Relaxed surfaces of SiTeSc2 (I41/amd)

Miller indices refer to the conventional cell with roughly a = 5.6 Å, c = 11.6 Å. A slab's termination, or an adsorbate's site, needn't be the most stable one. Unless it was free, the lattice is the bulk crystal's, which may come from another functional.

A (100) slab (16 Sc, 8 Si and 8 Te atoms), relaxed in r2SCAN+rVV10:
32
Lattice="5.6788 0 0 0 11.3912 0 0 0 23.4182" pbc="T T F"
Te 1.42 1.424 7.12
Te 4.259 9.967 7.12
Si 4.259 4.306 7.511
Sc 1.42 4.413 7.548
Sc 4.259 6.978 7.548
Si 1.42 7.085 7.511
Sc 4.259 1.645 7.703
Sc 1.42 9.746 7.703
Sc 1.42 1.271 10.147
Sc 4.259 10.12 10.147
Si 4.259 1.409 10.325
Sc 4.259 4.121 10.277
Sc 1.42 7.271 10.277
Si 1.42 9.982 10.325
Te 1.42 4.263 10.385
Te 4.259 7.128 10.385
Te 1.42 1.433 13.034
Te 4.259 9.959 13.034
Sc 4.259 1.575 13.141
Si 4.259 4.287 13.094
Si 1.42 7.105 13.094
Sc 1.42 9.816 13.141
Sc 1.42 4.424 13.271
Sc 4.259 6.967 13.271
Sc 4.259 4.051 15.715
Sc 1.42 7.34 15.715
Sc 1.42 1.282 15.87
Si 4.259 1.39 15.907
Si 1.42 10.001 15.907
Sc 4.259 10.109 15.87
Te 1.42 4.271 16.298
Te 4.259 7.12 16.298

A (101) slab (12 Sc, 6 Si and 6 Te atoms), relaxed in r2SCAN+rVV10:
24
Lattice="5.6788 0 0 -2.8394 6.3641 0 0 0 28.8763" pbc="T T F"
Te 4.259 0.16 7.159
Sc 1.42 0.204 7.857
Si 1.42 2.57 8.825
Sc 4.259 2.606 8.817
Sc 1.42 5.029 9.773
Si -1.42 5.04 9.992
Sc 1.42 1.114 11.234
Te 4.259 1.281 11.299
Te 1.42 3.874 12.461
Sc -1.42 3.967 12.645
Si 1.42 0.021 13.818
Sc 4.259 0.135 13.911
Sc 1.42 2.459 14.965
Si 4.259 2.573 15.059
Sc -1.42 4.991 16.232
Te 1.42 5.084 16.415
Te 1.42 1.312 17.577
Sc 4.259 1.48 17.642
Si -1.42 3.917 18.884
Sc 1.42 3.929 19.104
Si 4.259 0.024 20.051
Sc -1.42 6.352 20.059
Sc 4.259 2.389 21.019
Te 1.42 2.434 21.718

A (001) slab (12 Sc, 6 Si and 6 Te atoms), relaxed in r2SCAN+rVV10:
24
Lattice="5.6788 0 0 0 5.6788 0 0 0 29.4717" pbc="T T F"
Te 2.839 1.42 7.295
Si 0 4.259 7.603
Sc 0 1.42 7.683
Sc 2.839 4.259 7.842
Sc 0 4.259 10.278
Te 0 1.42 10.539
Si 2.839 4.259 10.473
Sc 2.839 1.42 10.555
Sc 2.839 4.259 13.144
Si 2.839 1.42 13.259
Te 0 4.259 13.309
Sc 0 1.42 13.537
Sc 2.839 1.42 15.935
Si 0 1.42 16.213
Te 2.839 4.259 16.162
Sc 0 4.259 16.328
Sc 0 1.42 18.916
Te 2.839 1.42 18.933
Si 0 4.259 18.998
Sc 2.839 4.259 19.194
Sc 0 4.259 21.63
Sc 2.839 1.42 21.789
Si 2.839 4.259 21.869
Te 0 1.42 22.177

A (301) slab (24 Sc, 12 Si and 12 Te atoms), relaxed in r2SCAN+rVV10:
48
Lattice="5.6788 0 0 -2.8394 17.3211 0 0 0 25.6372" pbc="T T F"
Te 1.42 7.156 7.118
Sc 4.259 7.421 7.743
Si -1.42 9.978 8.001
Sc 1.42 10.003 8.037
Si 1.42 12.646 8.445
Sc -1.42 12.573 8.476
Te -1.42 15.543 8.534
Te 4.259 0.983 8.995
Sc 1.42 15.217 9.079
Sc 1.42 1.077 9.619
Si 1.42 3.708 9.87
Sc 4.259 3.8 9.907
Sc 1.42 6.374 10.011
Si 4.259 6.489 10.212
Sc -1.42 9.203 10.678
Te 1.42 9.33 10.8
Sc 1.42 12.331 11.191
Te -1.42 12.17 11.279
Sc -1.42 15.155 11.55
Si 1.42 14.995 11.699
Sc 4.259 0.34 11.978
Si 1.42 0.448 12.173
Sc 1.42 3.129 12.571
Te 4.259 3.262 12.691
Te 1.42 6.114 12.947
Sc 4.259 6.246 13.067
Si -1.42 8.927 13.465
Sc 1.42 9.035 13.659
Si 1.42 11.701 13.939
Sc -1.42 11.541 14.087
Sc 1.42 14.366 14.446
Te -1.42 14.527 14.358
Te 4.259 0.045 14.837
Sc 1.42 0.173 14.959
Si 1.42 2.886 15.425
Sc 4.259 3.001 15.626
Sc 1.42 5.575 15.73
Si 4.259 5.667 15.767
Sc 4.259 8.298 16.018
Te 1.42 8.393 16.642
Sc 1.42 11.479 16.558
Te -1.42 11.153 17.103
Sc -1.42 14.123 17.162
Si 1.42 14.051 17.192
Si -1.42 16.718 17.636
Sc 1.42 16.693 17.6
Sc 1.42 1.955 17.894
Te 4.259 2.219 18.52

A (107) slab (28 Sc, 14 Si and 14 Te atoms), relaxed in r2SCAN+rVV10:
56
Lattice="5.6788 0 0 -2.8394 20.6758 0 0 0 25.4593" pbc="T T F"
Si 4.259 2.438 7.419
Te -1.42 11.695 7.619
Sc 1.42 2.545 7.693
Te -1.42 20.431 7.885
Sc 1.42 11.381 8.226
Sc 1.42 20.581 8.301
Si 1.42 8.835 8.641
Sc 4.259 9.02 8.713
Si 1.42 17.911 9.062
Te 4.259 6.251 9.184
Sc -1.42 18.016 9.345
Te -1.42 15.227 9.586
Sc 1.42 6.276 9.711
Sc 4.259 3.442 9.846
Sc 1.42 15.359 9.929
Si 1.42 3.508 10.15
Sc -1.42 12.582 10.596
Si 1.42 12.566 10.577
Sc 1.42 0.782 11.042
Te 4.259 0.813 11.009
Sc 1.42 9.646 11.186
Te 4.259 9.809 11.45
Sc 1.42 18.71 11.607
Si -1.42 18.774 11.86
Si 1.42 7.027 12.241
Sc 4.259 7.063 12.252
Sc -1.42 16.081 12.679
Te 1.42 16.057 12.696
Sc 1.42 4.251 12.78
Te 4.259 4.275 12.763
Si -1.42 13.305 13.219
Sc 1.42 13.269 13.207
Si 1.42 1.558 13.599
Sc 4.259 1.622 13.852
Te 1.42 10.523 14.009
Sc -1.42 10.686 14.273
Sc -1.42 19.55 14.417
Te 1.42 19.519 14.45
Sc 1.42 7.75 14.863
Si 4.259 7.766 14.883
Si -1.42 16.824 15.309
Sc 4.259 4.973 15.53
Sc 1.42 16.89 15.614
Sc -1.42 14.056 15.749
Te 1.42 5.105 15.874
Sc 1.42 2.316 16.115
Te 1.42 14.081 16.275
Si 4.259 2.421 16.397
Sc 1.42 11.312 16.747
Si -1.42 11.497 16.818
Sc 4.259 8.951 17.233
Sc 1.42 20.426 17.158
Te -1.42 20.577 17.575
Te 1.42 8.637 17.84
Sc -1.42 17.787 17.766
Si 1.42 17.894 18.04

A (107) slab (28 Sc, 14 Si and 14 Te atoms), relaxed in r2SCAN+rVV10:
56
Lattice="5.6788 0 0 -2.8394 20.6758 0 0 0 26.2415" pbc="T T F"
Te 1.42 1.854 7.186
Sc 4.259 1.55 7.804
Si 1.42 19.675 8.222
Sc -1.42 19.856 8.28
Si 4.259 8.037 8.639
Te -1.42 17.039 8.708
Sc 1.42 8.164 8.918
Te 1.42 5.407 9.143
Sc 1.42 17.109 9.302
Sc 4.259 5.523 9.495
Si 1.42 14.422 9.838
Sc -1.42 14.482 9.935
Si 4.259 2.749 10.149
Sc 1.42 2.769 10.162
Te -1.42 11.737 10.403
Sc 1.42 20.524 10.758
Sc 1.42 11.843 10.915
Te 1.42 0.009 11
Sc 4.259 8.958 11.101
Si 1.42 9.043 11.393
Si 1.42 17.939 11.819
Sc -1.42 17.978 11.858
Sc 1.42 6.287 12.23
Te 4.259 6.297 12.246
Sc 1.42 15.158 12.391
Te -1.42 15.256 12.674
Si 1.42 3.516 12.776
Sc 4.259 3.51 12.768
Sc -1.42 12.523 13.473
Si 1.42 12.517 13.466
Te 4.259 0.777 13.568
Sc 1.42 0.876 13.85
Sc 1.42 9.746 14.012
Te 4.259 9.737 13.996
Sc 1.42 18.732 14.384
Si -1.42 18.77 14.423
Si 1.42 6.99 14.848
Sc 4.259 7.076 15.141
Te 1.42 16.024 15.241
Sc 1.42 4.19 15.327
Sc -1.42 16.185 15.483
Te 4.259 4.296 15.838
Si -1.42 13.285 16.092
Sc 1.42 13.265 16.08
Sc 4.259 1.551 16.307
Si 1.42 1.611 16.403
Sc -1.42 10.511 16.747
Sc -1.42 19.6 16.94
Te 1.42 10.626 17.098
Sc 1.42 7.87 17.323
Te 1.42 19.67 17.534
Si 4.259 7.996 17.603
Sc 1.42 16.854 17.961
Si -1.42 17.035 18.019
Sc -1.42 14.483 18.437
Te 1.42 14.179 19.056

A (105) slab (20 Sc, 10 Si and 10 Te atoms), relaxed in r2SCAN+rVV10:
40
Lattice="5.6788 0 0 -2.8394 15.2969 0 0 0 24.9435" pbc="T T F"
Te 1.42 2.584 7.207
Sc 4.259 2.338 7.849
Si -1.42 8.815 8.005
Sc 1.42 8.97 8.272
Si 1.42 15.155 8.541
Sc 1.42 0.054 8.596
Te 1.42 6.261 8.801
Sc 4.259 6.409 9.13
Te -1.42 12.664 9.371
Sc 1.42 12.746 9.899
Sc 1.42 3.749 10.089
Si 4.259 3.731 10.081
Sc -1.42 9.975 10.362
Si 1.42 10.067 10.657
Sc 4.259 0.935 10.989
Te 1.42 1.107 11.243
Sc 1.42 7.441 11.761
Te 4.259 7.456 11.785
Si 1.42 13.749 12.334
Sc -1.42 13.766 12.334
Sc 4.259 4.743 12.61
Si 1.42 4.76 12.61
Te -1.42 11.053 13.159
Sc 1.42 11.068 13.183
Te 4.259 2.106 13.701
Sc 1.42 2.277 13.954
Si 1.42 8.442 14.286
Sc -1.42 8.534 14.581
Si -1.42 14.778 14.863
Sc 1.42 14.76 14.854
Sc 1.42 5.763 15.045
Te 4.259 5.845 15.573
Sc -1.42 12.1 15.814
Te 1.42 12.248 16.142
Sc 4.259 3.158 16.347
Si 1.42 3.354 16.402
Sc 1.42 9.539 16.671
Si -1.42 9.694 16.939
Sc 1.42 0.874 17.094
Te 4.259 0.628 17.736

A (102) slab (24 Sc, 12 Si and 12 Te atoms), relaxed in r2SCAN+rVV10:
48
Lattice="5.6788 0 0 0 16.0858 0 0 0 26.9643" pbc="T T F"
Te 1.42 5.308 7.232
Si 1.42 0.96 7.526
Sc 4.259 1.149 7.705
Sc 4.259 5.1 7.914
Sc 1.42 3.008 9.193
Te 4.259 11.115 9.202
Te 4.259 15.011 9.333
Si 4.259 3.027 9.515
Sc 1.42 15.245 9.47
Sc 1.42 7.044 9.599
Si 4.259 7.007 9.603
Sc 1.42 11.022 9.853
Sc 4.259 9.031 11.285
Si 1.42 13.128 11.391
Te 1.42 1.168 11.474
Sc 4.259 4.912 11.458
Te 1.42 5.022 11.543
Si 1.42 8.995 11.484
Sc 4.259 13.161 11.483
Sc 4.259 1.109 11.608
Sc 1.42 11.009 13.299
Sc 1.42 15.026 13.291
Si 4.259 15.116 13.427
Si 4.259 3.046 13.537
Te 4.259 7.101 13.485
Te 4.259 11.061 13.479
Sc 1.42 3.136 13.673
Sc 1.42 7.153 13.666
Sc 4.259 0.967 15.356
Te 1.42 13.14 15.422
Te 1.42 0.908 15.49
Sc 4.259 5.001 15.482
Si 1.42 9.167 15.48
Sc 4.259 13.25 15.506
Si 1.42 5.034 15.573
Sc 4.259 9.131 15.679
Sc 1.42 7.14 17.111
Sc 1.42 11.118 17.365
Si 4.259 11.155 17.362
Si 4.259 15.135 17.449
Sc 1.42 2.917 17.494
Te 4.259 3.151 17.631
Te 4.259 7.047 17.762
Sc 1.42 15.154 17.772
Sc 4.259 13.062 19.05
Sc 4.259 0.927 19.259
Si 1.42 1.116 19.439
Te 1.42 12.853 19.732
